Relaxed crystal structures

ScAsO4 (P2/c), relaxed in r2SCAN:
{"group": "P2/c", "cell": {"a": 4.674, "b": 5.386, "c": 4.928, "beta": 94.84}, "sites": [["Sc", "2f", 0.5, 0.6802, 0.25], ["As", "2e", 0, 0.1585, 0.25], ["O", "4g", 0.2115, 0.9019, 0.4508], ["O", "4g", 0.2506, 0.3747, 0.3916]]}

ScAsO4 (I41md), relaxed in r2SCAN:
{"group": "I4_1md", "cell": {"a": 6.451, "c": 6.133}, "sites": [["As", "4a", 0, 0, 0], ["Sc", "4a", 0, 0, 0.5193], ["O", "8b", 0, 0.1876, 0.2349], ["O", "8b", 0, 0.1896, 0.7961]]}
